Relaxed structures from a DFT study of one Sb atom on free-standing monolayer InSe with one Se vacancy in the upper face

They can include metastable forms and reference structures, such as a clean host or a free molecule. Learned potentials proposed many of the starting structures, and made any amorphous part.

A slab (In32SbSe31, net moment 1 μB), relaxed in r2SCAN+rVV10:
64
Lattice="16.0297 0 0 -8.0149 13.8821 0 0 0 19" pbc="T T F"
Sb 7.528 12.66 5.982
Se 0.063 1.183 6.655
Se -0.015 7.035 7.542
Se -2.016 10.417 7.522
Se 1.981 10.408 7.524
Se 4.097 13.848 7.491
Se -4.042 13.856 7.495
Se 5.994 3.464 7.6
Se 10.019 3.463 7.582
Se 2.055 3.645 7.589
Se -2.096 3.687 7.567
Se 3.99 6.899 7.614
Se 7.998 6.856 7.643
Se 11.98 6.965 7.603
Se 5.903 10.138 7.629
Se 10.03 10.282 7.599
Se 0.011 13.88 7.577
In 7.934 11.641 8.544
In 1.902 1.201 8.604
In 14.183 1.254 8.569
In 5.973 1.129 8.814
In 10.093 1.128 8.797
In -0.016 4.74 8.814
In -2.033 8.13 8.844
In -4.028 11.543 8.793
In -0.013 11.547 8.816
In 4.002 11.526 8.785
In 8.014 4.547 8.907
In 4.044 4.646 8.941
In 11.946 4.692 8.912
In 9.981 8.035 8.926
In 2.004 8.119 8.851
In 5.984 7.92 8.971
In 1.601 0.964 11.445
In 14.427 0.979 11.416
In 7.991 11.8 11.405
In 5.932 1.137 11.602
In 10.103 1.139 11.587
In -0.012 4.668 11.584
In -2.025 8.109 11.639
In 2 8.101 11.647
In -0.011 11.545 11.603
In 4.007 11.542 11.556
In -4.03 11.552 11.564
In 3.994 4.573 11.708
In 8.011 4.562 11.703
In 12.009 4.591 11.679
In 6.021 8.029 11.736
In 9.97 8.065 11.7
Se 3.776 0.022 12.726
Se 12.263 0.019 12.7
Se 14.085 3.308 12.74
Se 8.021 0.001 12.822
Se 1.909 3.3 12.76
Se 6.096 10.485 12.773
Se 9.897 10.509 12.772
Se -4.004 6.933 12.948
Se -0.017 6.95 12.919
Se -2.039 10.438 12.9
Se 2.016 10.435 12.9
Se 5.991 3.399 12.969
Se 10.034 3.398 12.958
Se 3.959 6.912 12.981
Se 8.015 6.871 13.018

A slab (In32SbSe31, net moment 1 μB), relaxed in r2SCAN+rVV10:
64
Lattice="16.0297 0 0 -8.0149 13.8821 0 0 0 19" pbc="T T F"
Sb 6.768 11.541 6.097
Se 5.057 9.757 6.809
Se 0.217 0.305 7.245
Se 4.088 13.83 7.418
Se 8.035 0.021 7.519
Se 4.085 0.052 7.535
Se -2.004 3.511 7.467
Se 2.04 3.523 7.508
Se 6.023 3.499 7.528
Se 10.04 3.477 7.483
Se -0.069 6.934 7.456
Se -4.024 6.969 7.503
Se 8.041 6.968 7.451
Se -2.036 10.439 7.481
Se 1.756 10.398 7.46
Se -5.901 10.486 7.503
Se 3.9 6.794 7.551
In 14.167 1.143 8.619
In 5.956 8.057 8.636
In 3.911 11.438 8.557
In 8.034 11.782 8.555
In 10.098 1.138 8.723
In 1.915 8.084 8.733
In 10.017 8.174 8.749
In 2.09 1.237 8.794
In 6.07 1.202 8.821
In 0.006 4.644 8.758
In 12.033 4.649 8.76
In 8.043 4.654 8.759
In -2.022 8.136 8.766
In -3.955 11.625 8.816
In -0.106 11.605 8.818
In 4.006 4.554 8.877
In 14.36 1.028 11.432
In 6.061 8.208 11.437
In 4.065 11.546 11.359
In 8.071 11.994 11.39
In 10.096 1.173 11.512
In 0.019 4.645 11.545
In 12.063 4.614 11.542
In 1.981 8.11 11.511
In 10.01 8.186 11.528
In 1.764 1.035 11.571
In 6.002 1.195 11.611
In 4.005 4.564 11.642
In 8.033 4.651 11.551
In -1.993 8.137 11.56
In -3.964 11.622 11.588
In -0.011 11.603 11.588
Se 6.146 10.575 12.633
Se 4.193 13.859 12.622
Se 14.087 3.351 12.743
Se 4.052 7.001 12.72
Se 2.078 10.453 12.735
Se -6.1 10.574 12.718
Se 8.073 0.045 12.833
Se 3.916 0.06 12.838
Se 10.05 3.476 12.813
Se -4.018 6.967 12.794
Se 0.004 6.954 12.838
Se 8.001 7.005 12.766
Se 1.942 3.387 12.853
Se 6.06 3.5 12.903
Se -1.993 10.43 12.892
